Relaxed surfaces of CeLaSrN3 (P3m1)

Miller indices refer to the conventional cell with roughly a = 3.7 Å, c = 9.1 Å. A slab's termination, or an adsorbate's site, needn't be the most stable one. Unless it was free, the lattice is the bulk crystal's, which may come from another functional.

A (10-12) slab (5 Ce, 5 La, 15 N and 5 Sr atoms), relaxed in r2SCAN with the first 6 atoms held:
30
Lattice="3.6776 0 0 0 11.0861 0 0 0 26.3986" pbc="T T F"
N 0 7.224 13.033
N 0 10.999 13.09
Sr 1.839 1.943 13.218
Ce 1.839 5.601 13.191
La 1.839 9.366 13.24
N 0 4.001 13.365
Sr 1.839 5.584 7.939
La 1.839 2.027 7.97
N 0 3.59 8.041
Ce 1.839 9.229 8.145
N 0 10.676 8.148
N 0 7.578 8.321
N 1.839 1.802 10.382
N 1.839 9.056 10.437
La 0 0.15 10.577
Sr 0 3.769 10.579
Ce 0 7.392 10.613
N 1.839 5.813 10.866
Sr 0 0.078 15.789
Ce 0 3.772 15.825
N 1.839 9.159 15.759
N 1.839 5.411 15.891
La 0 7.519 15.865
N 1.839 2.146 16.017
N 0 3.612 18.118
N 0 0.438 18.336
Ce 1.839 1.894 18.277
N 0 7.253 18.271
La 1.839 5.628 18.424
Sr 1.839 9.328 18.442

A (11-20) slab (6 Ce, 6 La, 18 N and 6 Sr atoms), relaxed in r2SCAN:
36
Lattice="6.3699 0 0 0 9.0734 0 0 0 24.8341" pbc="T T F"
La 1.89 3.18 7.763
Sr 4.32 6.07 7.832
Ce 0.052 9.063 8.032
N 0.022 4.414 8.069
N 4.591 1.154 8.23
N 1.993 7.936 8.206
N 3.095 4.406 9.284
N 1.135 1.48 9.377
N 5.321 7.755 9.523
Ce 3.227 0.017 9.561
La 5.222 3.084 9.568
Sr 1.076 6.075 9.653
La 2.03 3.085 11.472
Sr 4.26 6.054 11.473
Ce 6.35 9.041 11.609
N 4.288 1.246 11.705
N 6.361 4.35 11.677
N 2.106 7.852 11.666
N 1.103 1.246 13.129
N 3.176 4.35 13.157
N 5.29 7.852 13.168
Ce 3.165 9.041 13.225
La 5.215 3.085 13.362
Sr 1.075 6.054 13.361
Sr 4.261 6.075 15.182
Ce 0.042 0.017 15.273
La 2.037 3.084 15.266
N 2.136 7.755 15.311
N 4.319 1.48 15.457
N 6.28 4.406 15.55
N 1.406 1.154 16.604
N 5.178 7.936 16.628
N 3.206 4.414 16.765
Ce 3.237 9.063 16.802
Sr 1.135 6.07 17.002
La 5.075 3.18 17.071

A (10-13) slab (10 Ce, 10 La, 30 N and 10 Sr atoms), relaxed in r2SCAN with the first 24 atoms held:
60
Lattice="7.3553 0 0 1.8388 13.1765 0 0 0 26.6058" pbc="T T F"
La 1.839 7.624 11.504
La 5.516 7.624 11.504
N 3.678 9.254 11.679
N 7.355 9.254 11.679
Sr 1.839 11.219 12.206
Sr 5.516 11.219 12.206
N 1.839 0.03 12.758
N 5.516 0.03 12.758
Ce 3.678 1.633 12.904
Ce 7.355 1.633 12.904
N 1.839 3.255 13.07
N 5.516 3.255 13.07
La 3.678 5.314 13.697
La 7.355 5.314 13.697
N 1.839 6.945 13.872
N 5.516 6.945 13.872
Sr 3.678 8.909 14.399
Sr 7.355 8.909 14.399
N 1.839 10.897 14.951
N 5.516 10.897 14.951
Ce 3.678 12.5 15.097
Ce 7.355 12.5 15.097
N 3.678 0.945 15.263
N 7.355 0.945 15.263
Sr 7.357 3.06 7.852
N 1.648 4.707 8.547
N 5.709 4.707 8.547
Ce 3.677 6.171 8.645
Ce 7.355 6.306 8.756
N 1.983 7.683 8.994
N 5.367 7.686 8.993
La 3.679 9.895 9.314
La 7.357 10.027 9.31
N 1.818 11.523 9.689
N 5.535 11.494 9.693
Sr 1.863 0.24 10.003
Sr 5.483 0.288 10.015
N 7.357 2.28 10.343
N 3.676 2.23 10.72
Ce 1.862 3.868 10.686
Ce 5.497 3.879 10.689
N 3.678 5.484 10.926
N 7.352 5.558 10.935
La 1.809 3.005 15.932
La 5.544 3 15.93
N 7.357 4.698 15.997
N 3.676 4.631 16.417
Sr 1.808 6.623 16.591
Sr 5.549 6.595 16.595
N 3.722 8.728 16.939
N 7.313 8.727 16.937
Ce 5.515 10.112 17.144
Ce 1.839 10.227 17.161
N 3.597 11.825 17.34
N 7.439 11.826 17.34
La 3.677 0.34 18.013
La 7.355 0.658 18.069
N 1.995 1.971 18.117
N 5.36 1.973 18.114
Sr 3.676 3.657 18.784

A (10-11) slab (10 Ce, 10 La, 30 N and 10 Sr atoms), relaxed in r2SCAN with the first 26 atoms held:
60
Lattice="7.3553 0 0 1.8388 9.6161 0 0 0 30.6659" pbc="T T F"
N 3.678 6.019 12.4
N 7.355 6.019 12.4
Sr 1.839 3.998 12.816
Sr 5.516 3.998 12.816
N 3.678 2.01 13.243
N 7.355 2.01 13.243
La 1.839 0.479 13.83
La 5.516 0.479 13.83
N 1.839 7.976 14.212
N 5.516 7.976 14.212
Ce 3.678 6.457 14.804
Ce 7.355 6.457 14.804
N 1.839 4.964 15.405
N 5.516 4.964 15.405
Sr 3.678 2.944 15.821
Sr 7.355 2.944 15.821
N 1.839 0.955 16.248
N 5.516 0.955 16.248
La 1.839 9.04 16.836
La 5.516 9.04 16.836
N 3.678 6.921 17.217
N 7.355 6.921 17.217
Ce 1.839 5.402 17.809
Ce 5.516 5.402 17.809
N 3.678 3.909 18.41
N 7.355 3.909 18.41
La 1.85 1.898 7.728
N 0.315 0.373 8.508
N 3.369 0.356 8.506
Ce 3.674 8.39 9.013
Ce 7.352 8.598 8.951
N 1.715 7.086 9.544
N 5.625 7.073 9.524
N 1.857 3.067 9.719
Sr 3.735 5.005 9.778
Sr 7.334 5.092 9.758
N 5.494 3.224 10.418
La 3.727 1.588 10.734
La 7.291 1.625 10.714
N 7.353 9.189 11.028
N 3.687 8.922 11.264
Ce 1.845 7.496 11.871
Ce 5.508 7.487 11.877
Sr 1.827 1.816 18.839
Sr 5.529 1.817 18.85
N 5.519 9.496 19.188
N 1.837 9.475 19.27
La 7.372 7.936 19.937
La 3.673 7.958 19.932
N 1.85 5.815 20.03
N 5.502 5.975 20.277
Ce 3.655 4.35 20.69
Ce 7.374 4.26 20.715
N 1.84 2.954 21.14
N 5.501 2.985 21.133
Sr 3.685 1.037 21.806
Sr 7.364 0.592 22.049
N 3.954 8.72 22.215
N 7.088 8.715 22.211
La 5.519 7.407 22.951
